Relaxed crystal structures

Cu8In (P-31m), relaxed in r2SCAN:
{"group": "P-31m", "cell": {"a": 4.519, "c": 6.377}, "sites": [["In", "1a", 0, 0, 0], ["Cu", "2c", "1/3", "2/3", 0], ["Cu", "6k", 0.3412, 0, 0.3419]]}

Nb5Ir (Cmmm), relaxed in r2SCAN:
{"group": "Cmmm", "cell": {"a": 4.569, "b": 9.817, "c": 4.599}, "sites": [["Nb", "2a", 0, 0, 0], ["Nb", "4i", 0, 0.3351, 0], ["Nb", "4j", 0, 0.1638, 0.5], ["Ir", "2c", 0.5, 0, 0.5]]}

Y6P5 (C2/m), relaxed in r2SCAN:
{"group": "C2/m", "cell": {"a": 6.915, "b": 11.961, "c": 6.917, "beta": 109.46}, "sites": [["Y", "4i", 0.2438, 0, 0.7553], ["Y", "8j", 0.245, 0.1705, 0.2472], ["P", "2a", 0, 0, 0], ["P", "4g", 0, 0.3342, 0], ["P", "4h", 0, 0.1667, 0.5]]}

ThHg6 (R-3), relaxed in r2SCAN:
{"group": "R-3", "cell": {"a": 8.631, "c": 8.124}, "sites": [["Th", "3a", 0, 0, 0], ["Hg", "18f", 0.4329, 0.144, -0.0015]]}
